Relaxed crystal structures

CdGa9Sb9Se (R3m), relaxed in HSE06+D3:
{"group": "R3m", "cell": {"a": 4.273, "c": 104.916}, "sites": [["Cd", "3a", 0, 0, 0], ["Ga", "3a", 0, 0, 0.6994], ["Ga", "3a", 0, 0, 0.3992], ["Ga", "3a", 0, 0, 0.0992], ["Ga", "3a", 0, 0, 0.7992], ["Ga", "3a", 0, 0, 0.4991], ["Ga", "3a", 0, 0, 0.1991], ["Ga", "3a", 0, 0, 0.899], ["Ga", "3a", 0, 0, 0.599], ["Ga", "3a", 0, 0, 0.2989], ["Se", "3a", 0, 0, 0.6764], ["Sb", "3a", 0, 0, 0.9739], ["Sb", "3a", 0, 0, 0.3742], ["Sb", "3a", 0, 0, 0.0742], ["Sb", "3a", 0, 0, 0.7742], ["Sb", "3a", 0, 0, 0.4741], ["Sb", "3a", 0, 0, 0.1741], ["Sb", "3a", 0, 0, 0.874], ["Sb", "3a", 0, 0, 0.574], ["Sb", "3a", 0, 0, 0.2739]]}
